Relaxed structures: Ti4InAlC2

In Ti4InAlC2, every Al atom was replaced by Mg, Ge or Sn. Each began in the structure of Ti4InAlC2, and the atoms and the lattice relaxed within its symmetry.

Ti4InAlC2 (P-6m2), relaxed in r2SCAN (our DFT code):
{"group": "P-6m2", "cell": {"a": 3.094, "c": 13.923}, "sites": [["Al", "1b", 0, 0, 0.5], ["C", "2h", "1/3", "2/3", 0.2547], ["In", "1e", "2/3", "1/3", 0], ["Ti", "2g", 0, 0, 0.1749], ["Ti", "2i", "2/3", "1/3", 0.337]]}

Ti4InAlC2 (P-6m2), relaxed in SCAN (VASP):
{"group": "P-6m2", "cell": {"a": 3.095, "c": 13.868}, "sites": [["Al", "1b", 0, 0, 0.5], ["C", "2h", "1/3", "2/3", 0.2534], ["In", "1e", "2/3", "1/3", 0], ["Ti", "2g", 0, 0, 0.1732], ["Ti", "2i", "2/3", "1/3", 0.3359]]}

Ti4InMgC2 (P-6m2), relaxed in SCAN (VASP):
{"group": "P-6m2", "cell": {"a": 3.111, "c": 14.453}, "sites": [["C", "2h", "1/3", "2/3", 0.2439], ["In", "1e", "2/3", "1/3", 0], ["Mg", "1b", 0, 0, 0.5], ["Ti", "2g", 0, 0, 0.1666], ["Ti", "2i", "2/3", "1/3", 0.3213]]}

Ti4InGeC2 (P-6m2), relaxed in SCAN (VASP):
{"group": "P-6m2", "cell": {"a": 3.105, "c": 13.453}, "sites": [["C", "2h", "1/3", "2/3", 0.2602], ["Ge", "1b", 0, 0, 0.5], ["In", "1e", "2/3", "1/3", 0], ["Ti", "2g", 0, 0, 0.1776], ["Ti", "2i", "2/3", "1/3", 0.3458]]}

Ti4InSnC2 (P-6m2), relaxed in SCAN (VASP):
{"group": "P-6m2", "cell": {"a": 3.144, "c": 13.844}, "sites": [["C", "2h", "1/3", "2/3", 0.2521], ["In", "1e", "2/3", "1/3", 0], ["Sn", "1b", 0, 0, 0.5], ["Ti", "2g", 0, 0, 0.1724], ["Ti", "2i", "2/3", "1/3", 0.3331]]}

Ti4InSnC2 (P-6m2), held on the lattice of Ti4InAlC2, relaxed in r2SCAN (our DFT code):
{"group": "P-6m2", "cell": {"a": 3.095, "c": 13.923}, "sites": [["C", "2h", "1/3", "2/3", 0.2519], ["In", "1e", "2/3", "1/3", 0], ["Sn", "1b", 0, 0, 0.5], ["Ti", "2g", 0, 0, 0.1722], ["Ti", "2i", "2/3", "1/3", 0.3331]]}

Ti4InSnC2 (P-6m2), held on the lattice of Ti4InAlC2, relaxed in PBEsol (our DFT code):
{"group": "P-6m2", "cell": {"a": 3.074, "c": 13.83}, "sites": [["C", "2h", "1/3", "2/3", 0.2518], ["In", "1e", "2/3", "1/3", 0], ["Sn", "1b", 0, 0, 0.5], ["Ti", "2g", 0, 0, 0.172], ["Ti", "2i", "2/3", "1/3", 0.333]]}

Ti4InSnC2 (P-6m2), held on the lattice of Ti4InAlC2, relaxed in SCAN (VASP):
{"group": "P-6m2", "cell": {"a": 3.095, "c": 13.869}, "sites": [["C", "2h", "1/3", "2/3", 0.2521], ["In", "1e", "2/3", "1/3", 0], ["Sn", "1b", 0, 0, 0.5], ["Ti", "2g", 0, 0, 0.1719], ["Ti", "2i", "2/3", "1/3", 0.3336]]}
